Relaxed crystal structures

K2CdP2O7 (C2/c), relaxed in r2SCAN:
{"group": "C2/c", "cell": {"a": 9.767, "b": 5.56, "c": 12.799, "beta": 106.83}, "sites": [["K", "8f", 0.1496, 0.2071, 0.668], ["Cd", "4c", 0.25, 0.25, 0], ["P", "8f", 0.0272, 0.2831, 0.37], ["O", "4e", 0, 0.1555, 0.25], ["O", "8f", 0.105, 0.4815, 0.8653], ["O", "8f", 0.1125, 0.0961, 0.4467], ["O", "8f", 0.1238, 0.3224, 0.1213]]}

K2CdP2O7 (P-421m), relaxed in r2SCAN:
{"group": "P-42_1m", "cell": {"a": 8.304, "c": 5.534}, "sites": [["K", "4e", 0.3361, 0.1639, 0.5143], ["Cd", "2a", 0, 0, 0], ["P", "4e", 0.1316, 0.3684, 0.9366], ["O", "2c", 0.5, 0, 0.1532], ["O", "4e", 0.1377, 0.3623, 0.2069], ["O", "8f", 0.0742, 0.2145, 0.8093]]}

Cd3(PO4)2 (R-3m), relaxed in r2SCAN:
{"group": "R-3m", "cell": {"a": 5.291, "c": 17.851}, "sites": [["Cd", "3a", 0, 0, 0], ["Cd", "6c", 0, 0, 0.1969], ["P", "6c", 0, 0, 0.4015], ["O", "6c", 0, 0, 0.3169], ["O", "18h", 0.84, 0.16, 0.4305]]}

KCdPO4 (Cc), relaxed in r2SCAN:
{"group": "Cc", "cell": {"a": 5.401, "b": 9.364, "c": 8.846, "beta": 89.86}, "sites": [["K", "4a", 0, 0.0015, 0.25], ["Cd", "4a", 0.0196, 0.3286, 0.0416], ["P", "4a", 0.5357, 0.1747, 0.9429], ["O", "4a", 0.2525, 0.1574, 0.9562], ["O", "4a", 0.668, 0.0382, -0.0006], ["O", "4a", 0.6218, 0.3039, 0.0386], ["O", "4a", 0.6159, 0.2028, 0.7785]]}

CdP2O6 (I-4), relaxed in r2SCAN:
{"group": "I-4", "cell": {"a": 9.387, "c": 5.982}, "sites": [["Cd", "2b", 0, 0, 0.5], ["Cd", "2c", 0, 0.5, 0.25], ["P", "8g", 0.1998, 0.9431, 0.0894], ["O", "8g", 0.1338, 0.1026, 0.096], ["O", "8g", 0.1681, 0.885, 0.3165], ["O", "8g", 0.3472, 0.9441, 0.0038]]}

CdP2O6 (I-4), relaxed in LDA:
{"group": "I-4", "cell": {"a": 9.133, "c": 5.899}, "sites": [["Cd", "2b", 0, 0, 0.5], ["Cd", "2c", 0, 0.5, 0.25], ["P", "8g", 0.2024, 0.9369, 0.0919], ["O", "8g", 0.1393, 0.1019, 0.0969], ["O", "8g", 0.1667, 0.878, 0.3213], ["O", "8g", 0.3546, 0.933, 0.0084]]}

K2CdP2O7 (C2), relaxed in r2SCAN:
{"group": "I2", "cell": {"a": 7.742, "b": 8.817, "c": 5.344, "beta": 95.01}, "sites": [["K", "2a", 0, 0.54, 0], ["K", "2b", 0.5, 0.6773, 0], ["Cd", "2b", 0.5, 0.2675, 0], ["P", "4c", 0.1833, -0.0475, 1.0518], ["O", "2a", 0, 0.0458, 0], ["O", "4c", 0.1951, 0.9178, 0.3335], ["O", "4c", 0.3215, 0.0621, -0.0134], ["O", "4c", 0.1711, 0.8109, 0.8892]]}

K2ZnP2O7 (C2), relaxed in r2SCAN:
{"group": "I2", "cell": {"a": 7.949, "b": 7.459, "c": 7.013, "beta": 116.17}, "sites": [["K", "2a", 0, 0.54, 0], ["K", "2b", 0.5, 0.7624, 0], ["Zn", "2b", 0.5, 0.2976, 0], ["P", "4c", 0.1687, 0.0053, 0.9688], ["O", "2a", 0, 0.103, 0], ["O", "4c", 0.2271, 0.8393, 0.1021], ["O", "4c", 0.3219, 0.1482, 0.0405], ["O", "4c", 0.1009, 0.971, 0.7304]]}

KCdPO4 (P63), relaxed in r2SCAN:
{"group": "P6_3", "cell": {"a": 5.369, "c": 9.05}, "sites": [["K", "2a", 0, 0, 0], ["Cd", "2b", "1/3", "2/3", 0.2134], ["P", "2b", "1/3", "2/3", 0.8052], ["O", "2b", "1/3", "2/3", 0.9742], ["O", "6c", 0.0839, 0.7068, 0.7483]]}

KCdPO4 (I-4), relaxed in r2SCAN:
{"group": "I-4", "cell": {"a": 5.663, "c": 6.941}, "sites": [["K", "2b", 0, 0, 0.5], ["Cd", "2c", 0, 0.5, 0.25], ["P", "2a", 0, 0, 0], ["O", "8g", 0.1378, 0.1785, 0.1258]]}

CdP2O6 (I-4), relaxed in r2SCAN:
{"group": "I-4", "cell": {"a": 9.961, "c": 6.774}, "sites": [["Cd", "2b", 0, 0, 0.5], ["Cd", "2d", 0, 0.5, 0.75], ["P", "8g", 0.1879, 0.9802, 0.0973], ["O", "8g", 0.1121, 0.1218, 0.0694], ["O", "8g", 0.1535, 0.9311, 0.2992], ["O", "8g", 0.3321, 0.9952, 0.0468]]}
